Relaxed structures from a DFT study of Pd2Al3 (P-3m1); D513 structure, in tension along [0001]

They can include metastable forms, forms that only their symmetry keeps from distorting, and reference structures, such as a clean host or a free molecule. Many lattices were held, and may come from another functional.

The crystal (Pd2Al3), relaxed in r2SCAN with its tensile strain held at 1% and its other strains free:
{"group": "P-3m1", "cell": {"a": 4.204, "c": 5.212}, "sites": [["Al", "1a", 0, 0, 0], ["Al", "2d", "1/3", "2/3", 0.6456], ["Pd", "2d", "1/3", "2/3", 0.158]]}

The crystal (Pd2Al3), relaxed in r2SCAN with its tensile strain held at 2.5% and its other strains free:
{"group": "P-3m1", "cell": {"a": 4.188, "c": 5.289}, "sites": [["Al", "1a", 0, 0, 0], ["Al", "2d", "1/3", "2/3", 0.6453], ["Pd", "2d", "1/3", "2/3", 0.1593]]}

The crystal (Pd2Al3), relaxed in r2SCAN with its tensile strain held at 5% and its other strains free:
{"group": "P-3m1", "cell": {"a": 4.161, "c": 5.418}, "sites": [["Al", "1b", 0, 0, 0.5], ["Al", "2d", "1/3", "2/3", 0.1445], ["Pd", "2d", "1/3", "2/3", 0.6618]]}

The crystal (Pd2Al3), relaxed in r2SCAN with its tensile strain held at 7.5% and its other strains free:
{"group": "P-3m1", "cell": {"a": 4.133, "c": 5.547}, "sites": [["Al", "1b", 0, 0, 0.5], ["Al", "2d", "1/3", "2/3", 0.1433], ["Pd", "2d", "1/3", "2/3", 0.6645]]}

The crystal (Pd2Al3), relaxed in r2SCAN with its tensile strain held at 10% and its other strains free:
{"group": "P-3m1", "cell": {"a": 4.105, "c": 5.676}, "sites": [["Al", "1a", 0, 0, 0], ["Al", "2d", "1/3", "2/3", 0.6418], ["Pd", "2d", "1/3", "2/3", 0.1675]]}

The crystal (Pd2Al3), relaxed in r2SCAN with its tensile strain held at 12.5% and its other strains free:
{"group": "P-3m1", "cell": {"a": 4.076, "c": 5.805}, "sites": [["Al", "1a", 0, 0, 0], ["Al", "2d", "1/3", "2/3", 0.6397], ["Pd", "2d", "1/3", "2/3", 0.1714]]}

The crystal (Pd2Al3), relaxed in r2SCAN with its tensile strain held at 15% and its other strains free:
{"group": "P-3m1", "cell": {"a": 4.05, "c": 5.934}, "sites": [["Al", "1a", 0, 0, 0], ["Al", "2d", "1/3", "2/3", 0.6373], ["Pd", "2d", "1/3", "2/3", 0.1753]]}

The crystal (Pd2Al3), relaxed in r2SCAN with its tensile strain held at 20% and its other strains free:
{"group": "P-3m1", "cell": {"a": 3.992, "c": 6.192}, "sites": [["Al", "1a", 0, 0, 0], ["Al", "2d", "1/3", "2/3", 0.6315], ["Pd", "2d", "1/3", "2/3", 0.183]]}

The crystal (Pd2Al3), relaxed in r2SCAN with its tensile strain held at 22.5% and its other strains free:
{"group": "P-3m1", "cell": {"a": 3.964, "c": 6.321}, "sites": [["Al", "1a", 0, 0, 0], ["Al", "2d", "1/3", "2/3", 0.6294], ["Pd", "2d", "1/3", "2/3", 0.191]]}

The crystal (Pd2Al3), relaxed in r2SCAN with its tensile strain held at 17.5% and its other strains free:
{"group": "P-3m1", "cell": {"a": 4.02, "c": 6.063}, "sites": [["Al", "1a", 0, 0, 0], ["Al", "2d", "1/3", "2/3", 0.6341], ["Pd", "2d", "1/3", "2/3", 0.1788]]}

The crystal (Pd2Al3), relaxed in PBEsol with its tensile strain held at 1% and its other strains free:
{"group": "P-3m1", "cell": {"a": 4.196, "c": 5.202}, "sites": [["Al", "1a", 0, 0, 0], ["Al", "2d", "1/3", "2/3", 0.6451], ["Pd", "2d", "1/3", "2/3", 0.1566]]}

The crystal (Pd2Al3), relaxed in PBEsol with its tensile strain held at 2.5% and its other strains free:
{"group": "P-3m1", "cell": {"a": 4.18, "c": 5.279}, "sites": [["Al", "1b", 0, 0, 0.5], ["Al", "2d", "1/3", "2/3", 0.1448], ["Pd", "2d", "1/3", "2/3", 0.6579]]}

The crystal (Pd2Al3), relaxed in PBEsol with its tensile strain held at 5% and its other strains free:
{"group": "P-3m1", "cell": {"a": 4.152, "c": 5.408}, "sites": [["Al", "1a", 0, 0, 0], ["Al", "2d", "1/3", "2/3", 0.644], ["Pd", "2d", "1/3", "2/3", 0.1604]]}

The crystal (Pd2Al3), relaxed in PBEsol with its tensile strain held at 7.5% and its other strains free:
{"group": "P-3m1", "cell": {"a": 4.124, "c": 5.537}, "sites": [["Al", "1a", 0, 0, 0], ["Al", "2d", "1/3", "2/3", 0.6428], ["Pd", "2d", "1/3", "2/3", 0.1632]]}

The crystal (Pd2Al3), relaxed in PBEsol with its tensile strain held at 10% and its other strains free:
{"group": "P-3m1", "cell": {"a": 4.095, "c": 5.666}, "sites": [["Al", "1a", 0, 0, 0], ["Al", "2d", "1/3", "2/3", 0.6412], ["Pd", "2d", "1/3", "2/3", 0.1664]]}

The crystal (Pd2Al3), relaxed in PBEsol with its tensile strain held at 12.5% and its other strains free:
{"group": "P-3m1", "cell": {"a": 4.065, "c": 5.794}, "sites": [["Al", "1a", 0, 0, 0], ["Al", "2d", "1/3", "2/3", 0.6391], ["Pd", "2d", "1/3", "2/3", 0.1701]]}

The crystal (Pd2Al3), relaxed in PBEsol with its tensile strain held at 15% and its other strains free:
{"group": "P-3m1", "cell": {"a": 4.038, "c": 5.923}, "sites": [["Al", "1a", 0, 0, 0], ["Al", "2d", "1/3", "2/3", 0.637], ["Pd", "2d", "1/3", "2/3", 0.1735]]}

The crystal (Pd2Al3), relaxed in PBEsol with its tensile strain held at 20% and its other strains free:
{"group": "P-3m1", "cell": {"a": 3.98, "c": 6.181}, "sites": [["Al", "1a", 0, 0, 0], ["Al", "2d", "1/3", "2/3", 0.6317], ["Pd", "2d", "1/3", "2/3", 0.1814]]}

The crystal (Pd2Al3), relaxed in PBEsol with its tensile strain held at 22.5% and its other strains free:
{"group": "P-3m1", "cell": {"a": 3.951, "c": 6.309}, "sites": [["Al", "1a", 0, 0, 0], ["Al", "2d", "1/3", "2/3", 0.6297], ["Pd", "2d", "1/3", "2/3", 0.1888]]}

The crystal (Pd2Al3), relaxed in PBEsol with its tensile strain held at 17.5% and its other strains free:
{"group": "P-3m1", "cell": {"a": 4.008, "c": 6.052}, "sites": [["Al", "1a", 0, 0, 0], ["Al", "2d", "1/3", "2/3", 0.6342], ["Pd", "2d", "1/3", "2/3", 0.177]]}

The crystal (Pd2Al3), relaxed in RPBE with its tensile strain held at 1% and its other strains free:
{"group": "P-3m1", "cell": {"a": 4.264, "c": 5.288}, "sites": [["Al", "1a", 0, 0, 0], ["Al", "2d", "1/3", "2/3", 0.645], ["Pd", "2d", "1/3", "2/3", 0.1587]]}

The crystal (Pd2Al3), relaxed in RPBE with its tensile strain held at 2.5% and its other strains free:
{"group": "P-3m1", "cell": {"a": 4.248, "c": 5.367}, "sites": [["Al", "1a", 0, 0, 0], ["Al", "2d", "1/3", "2/3", 0.6446], ["Pd", "2d", "1/3", "2/3", 0.1602]]}

The crystal (Pd2Al3), relaxed in RPBE with its tensile strain held at 5% and its other strains free:
{"group": "P-3m1", "cell": {"a": 4.22, "c": 5.498}, "sites": [["Al", "1a", 0, 0, 0], ["Al", "2d", "1/3", "2/3", 0.6435], ["Pd", "2d", "1/3", "2/3", 0.1632]]}

The crystal (Pd2Al3), relaxed in RPBE with its tensile strain held at 7.5% and its other strains free:
{"group": "P-3m1", "cell": {"a": 4.191, "c": 5.628}, "sites": [["Al", "1a", 0, 0, 0], ["Al", "2d", "1/3", "2/3", 0.6418], ["Pd", "2d", "1/3", "2/3", 0.1665]]}

The crystal (Pd2Al3), relaxed in RPBE with its tensile strain held at 10% and its other strains free:
{"group": "P-3m1", "cell": {"a": 4.162, "c": 5.759}, "sites": [["Al", "1a", 0, 0, 0], ["Al", "2d", "1/3", "2/3", 0.6397], ["Pd", "2d", "1/3", "2/3", 0.1703]]}

The crystal (Pd2Al3), relaxed in RPBE with its tensile strain held at 12.5% and its other strains free:
{"group": "P-3m1", "cell": {"a": 4.134, "c": 5.89}, "sites": [["Al", "1b", 0, 0, 0.5], ["Al", "2d", "1/3", "2/3", 0.1375], ["Pd", "2d", "1/3", "2/3", 0.6741]]}

The crystal (Pd2Al3), relaxed in RPBE with its tensile strain held at 15% and its other strains free:
{"group": "P-3m1", "cell": {"a": 4.106, "c": 6.021}, "sites": [["Al", "1a", 0, 0, 0], ["Al", "2d", "1/3", "2/3", 0.635], ["Pd", "2d", "1/3", "2/3", 0.1778]]}

The crystal (Pd2Al3), relaxed in RPBE with its tensile strain held at 17.5% and its other strains free:
{"group": "P-3m1", "cell": {"a": 4.075, "c": 6.152}, "sites": [["Al", "1a", 0, 0, 0], ["Al", "2d", "1/3", "2/3", 0.6315], ["Pd", "2d", "1/3", "2/3", 0.1815]]}

The crystal (Pd2Al3), relaxed in RPBE with its tensile strain held at 20% and its other strains free:
{"group": "P-3m1", "cell": {"a": 4.047, "c": 6.283}, "sites": [["Al", "1a", 0, 0, 0], ["Al", "2d", "1/3", "2/3", 0.6293], ["Pd", "2d", "1/3", "2/3", 0.1882]]}

The crystal (Pd2Al3), relaxed in RPBE with its tensile strain held at 16.1% and its other strains free:
{"group": "P-3m1", "cell": {"a": 4.093, "c": 6.079}, "sites": [["Al", "1a", 0, 0, 0], ["Al", "2d", "1/3", "2/3", 0.6335], ["Pd", "2d", "1/3", "2/3", 0.1795]]}
